Relaxed structures: R-3 MgTiO3(0001) on R-3m Bi2Te3(0001)

3 cells of MgTiO3(0001) on 4 of Bi2Te3(0001), with [1-100] along [1-210]; the film is strained by +0.6% and +0.6% in the plane and −0.1% along its normal. The learned potential PET-MAD placed the film on the substrate, for up to three pairs of terminations. DFT then relaxed up to 6 Å on each side of the interface, with the rest of the substrate held and the rest of the film rigid, and the same atoms of each slab alone.

The interface (24 Bi, 24 Mg, 72 O, 36 Te and 24 Ti atoms), relaxed in r2SCAN+rVV10:
180
Lattice="8.7864 0 0 -4.3932 7.6092 0 0 0 61.44" pbc="T T F"
Te 0.007 0.005 6.664
Te 4.4 0.005 6.664
Te -2.189 3.81 6.664
Te 2.204 3.81 6.664
Bi 2.203 1.273 8.371
Bi 6.597 1.273 8.371
Bi 0.007 5.078 8.371
Bi 4.4 5.078 8.371
Te 0.003 2.54 10.435
Te 4.397 2.54 10.435
Te -2.193 6.345 10.435
Te 2.2 6.345 10.435
Bi 0 0 12.472
Bi 4.393 0 12.472
Bi -2.197 3.805 12.472
Bi 2.197 3.805 12.472
Te 2.197 1.268 14.191
Te 6.59 1.268 14.191
Te 0 5.073 14.191
Te 4.393 5.073 14.191
Te 0 2.536 17.203
Te 4.393 2.536 17.203
Te -2.197 6.341 17.203
Te 2.197 6.341 17.203
Bi 0 0 18.922
Bi 4.393 0 18.922
Bi -2.197 3.805 18.922
Bi 2.197 3.805 18.922
Te 2.197 1.268 20.96
Te 6.59 1.268 20.96
Te 0 5.073 20.96
Te 4.393 5.073 20.96
Bi 0 2.536 22.999
Bi 4.393 2.536 22.999
Bi -2.197 6.341 22.999
Bi 2.197 6.341 22.999
Te 0 0 24.718
Te 4.393 0 24.718
Te -2.197 3.805 24.718
Te 2.197 3.805 24.718
Te 2.197 1.268 27.73
Te 6.59 1.268 27.73
Te 0 5.073 27.73
Te 4.393 5.073 27.73
Bi 0 2.536 29.449
Bi 4.393 2.536 29.449
Bi -2.197 6.341 29.449
Bi 2.197 6.341 29.449
Te 8.769 0.012 31.496
Te 2.206 3.817 31.498
Te 6.586 3.809 31.499
Te -0.003 7.592 31.501
Bi 6.655 1.227 33.544
Bi 4.352 5.044 33.539
Bi -0.003 5.151 33.542
Bi 2.172 1.262 33.559
Te 0.004 2.527 35.249
Te 4.375 2.528 35.223
Te 2.199 6.346 35.319
Te -2.197 6.364 35.266
Mg 3.891 3.686 38.003
Mg -0.485 1.176 38.057
Mg -0.517 6.253 38.057
O 6.702 0.206 38.4
O 1.142 0.257 38.395
O 3.86 0.513 38.388
O 2.287 2.74 38.405
O 5.531 2.82 38.44
O -0.552 3.036 38.444
O -2.093 5.261 38.428
O 1.123 5.351 38.398
O 3.85 5.552 38.398
Ti 5.359 1.171 39.235
Ti 0.965 3.714 39.243
Ti -3.434 6.23 39.236
Ti 2.427 1.169 39.717
Ti -1.964 3.702 39.75
Ti 2.429 6.243 39.714
O 3.951 1.874 40.599
O 6.677 2.022 40.613
O 1.051 2.126 40.598
O -0.434 4.421 40.616
O 2.28 4.569 40.597
O 5.442 4.677 40.617
O 3.951 6.955 40.589
O -2.105 7.101 40.591
O 1.048 7.203 40.589
Mg -0.498 1.165 41.534
Mg 3.891 3.703 41.526
Mg -0.499 6.244 41.532
Mg 5.359 1.168 42.106
Mg 0.964 3.705 42.109
Mg -3.426 6.238 42.106
O 3.79 0.173 43.003
O 7.005 0.306 43.004
O 0.89 0.487 43.003
O -0.603 2.709 43.003
O 2.612 2.843 43.004
O 5.284 3.023 43.003
O 3.79 5.246 43.003
O -1.782 5.379 43.004
O 0.89 5.56 43.003
Ti 2.43 1.167 43.814
Ti -1.963 3.704 43.814
Ti 2.43 6.24 43.814
Ti -0.498 1.167 44.42
Ti 3.895 3.704 44.42
Ti -0.498 6.24 44.42
O 1.044 1.848 45.229
O 3.713 2.03 45.23
O 6.928 2.162 45.229
O 5.437 4.384 45.229
O -0.68 4.566 45.23
O 2.535 4.698 45.229
O 1.044 6.92 45.229
O 3.713 7.103 45.23
O -1.859 7.235 45.229
Mg 5.359 1.167 46.108
Mg 0.966 3.704 46.108
Mg -3.427 6.24 46.108
Mg 2.43 1.167 46.721
Mg -1.963 3.703 46.721
Mg 2.43 6.24 46.721
O 0.861 0.173 47.598
O 4.076 0.306 47.599
O 6.748 0.487 47.598
O 5.254 2.709 47.598
O -0.317 2.843 47.599
O 2.355 3.023 47.598
O 0.861 5.246 47.598
O 4.076 5.379 47.599
O -2.038 5.56 47.598
Ti -0.498 1.167 48.409
Ti 3.895 3.704 48.409
Ti -0.498 6.24 48.409
Ti 5.36 1.167 49.014
Ti 0.966 3.704 49.014
Ti -3.427 6.24 49.014
O 6.902 1.848 49.824
O 0.784 2.03 49.825
O 3.999 2.162 49.824
O 2.508 4.384 49.824
O 5.178 4.566 49.825
O -0.394 4.698 49.824
O -1.885 6.92 49.824
O 0.784 7.103 49.825
O 3.999 7.235 49.824
Mg 2.431 1.168 50.733
Mg -1.962 3.705 50.733
Mg 2.431 6.241 50.733
Mg -0.498 1.168 51.288
Mg 3.895 3.704 51.288
Mg -0.498 6.241 51.288
O 6.747 0.208 52.231
O 1.105 0.314 52.231
O 3.835 0.445 52.229
O 2.354 2.744 52.231
O 5.498 2.85 52.231
O -0.558 2.981 52.229
O -2.039 5.28 52.231
O 1.105 5.386 52.231
O 3.835 5.517 52.229
Ti 5.357 1.167 53.09
Ti 0.964 3.703 53.09
Ti -3.429 6.239 53.09
Ti 2.43 1.167 53.603
Ti -1.964 3.703 53.603
Ti 2.43 6.239 53.603
O 3.942 1.831 54.416
O 1.098 2.143 54.416
O 6.644 2.062 54.417
O -0.451 4.367 54.416
O 2.251 4.599 54.417
O 5.491 4.68 54.416
O 3.942 6.903 54.416
O -2.143 7.135 54.417
O 1.098 7.216 54.416
Mg -0.5 1.166 54.725
Mg 3.893 3.702 54.725
Mg -0.5 6.239 54.725

The strained slab of R-3 MgTiO3(0001) alone (24 Mg, 72 O and 24 Ti atoms), relaxed in r2SCAN+rVV10:
120
Lattice="8.7864 0 0 -4.3932 7.6092 0 0 0 30.24" pbc="T T F"
Mg -0.487 1.164 6.857
Mg 3.906 3.701 6.856
Mg -0.487 6.237 6.858
O 6.701 0.189 7.113
O 1.156 0.268 7.113
O 3.861 0.5 7.114
O 2.308 2.725 7.114
O 5.549 2.804 7.114
O -0.533 3.036 7.113
O -2.085 5.262 7.114
O 1.156 5.34 7.114
O 3.86 5.572 7.114
Ti 5.371 1.165 7.933
Ti 0.977 3.7 7.933
Ti -3.417 6.238 7.933
Ti 2.442 1.164 8.428
Ti -1.952 3.701 8.428
Ti 2.441 6.236 8.428
O 3.968 1.887 9.3
O 6.697 2.017 9.299
O 1.052 2.125 9.3
O -0.426 4.423 9.3
O 2.304 4.554 9.3
O 5.445 4.661 9.3
O 3.968 6.96 9.3
O -2.089 7.09 9.3
O 1.052 7.197 9.3
Mg -0.487 1.164 10.245
Mg 3.906 3.7 10.245
Mg -0.487 6.237 10.245
Mg 5.37 1.164 10.807
Mg 0.977 3.7 10.807
Mg -3.416 6.237 10.807
O 3.801 0.17 11.71
O 7.016 0.303 11.71
O 0.901 0.483 11.709
O -0.592 2.706 11.71
O 2.622 2.839 11.71
O 5.294 3.02 11.709
O 3.801 5.243 11.71
O -1.771 5.376 11.71
O 0.901 5.556 11.709
Ti 2.441 1.164 12.52
Ti -1.952 3.7 12.52
Ti 2.441 6.237 12.52
Ti -0.487 1.164 13.126
Ti 3.906 3.7 13.126
Ti -0.487 6.237 13.126
O 1.055 1.844 13.935
O 3.724 2.026 13.936
O 6.939 2.159 13.936
O 5.448 4.381 13.935
O -0.669 4.563 13.936
O 2.545 4.695 13.936
O 1.055 6.917 13.935
O 3.724 7.099 13.936
O -1.848 7.232 13.936
Mg 5.37 1.164 14.814
Mg 0.977 3.7 14.814
Mg -3.416 6.237 14.814
Mg 2.441 1.164 15.427
Mg -1.952 3.7 15.427
Mg 2.441 6.236 15.427
O 0.872 0.17 16.304
O 4.087 0.303 16.305
O 6.759 0.483 16.304
O 5.265 2.706 16.304
O -0.306 2.839 16.305
O 2.366 3.02 16.304
O 0.872 5.243 16.304
O 4.087 5.376 16.305
O -2.028 5.556 16.304
Ti -0.488 1.164 17.115
Ti 3.906 3.7 17.115
Ti -0.488 6.237 17.115
Ti 5.37 1.164 17.721
Ti 0.977 3.7 17.721
Ti -3.416 6.237 17.721
O 6.912 1.844 18.53
O 0.795 2.026 18.531
O 4.01 2.159 18.53
O 2.519 4.381 18.53
O 5.188 4.563 18.531
O -0.383 4.695 18.53
O -1.874 6.917 18.53
O 0.795 7.099 18.531
O 4.01 7.232 18.53
Mg 2.442 1.165 19.439
Mg -1.952 3.701 19.439
Mg 2.442 6.238 19.439
Mg -0.487 1.165 19.995
Mg 3.906 3.701 19.995
Mg -0.487 6.237 19.995
O 6.758 0.204 20.937
O 1.115 0.31 20.937
O 3.846 0.441 20.935
O 2.365 2.741 20.937
O 5.509 2.847 20.937
O -0.547 2.978 20.935
O -2.028 5.277 20.937
O 1.115 5.383 20.937
O 3.846 5.514 20.935
Ti 5.368 1.163 21.796
Ti 0.975 3.7 21.796
Ti -3.418 6.236 21.796
Ti 2.44 1.163 22.309
Ti -1.953 3.7 22.309
Ti 2.44 6.236 22.309
O 3.953 1.827 23.122
O 1.109 2.14 23.122
O 6.655 2.059 23.123
O -0.44 4.364 23.122
O 2.261 4.595 23.123
O 5.502 4.676 23.122
O 3.953 6.9 23.122
O -2.132 7.132 23.123
O 1.109 7.213 23.122
Mg -0.489 1.163 23.431
Mg 3.904 3.699 23.431
Mg -0.489 6.235 23.431
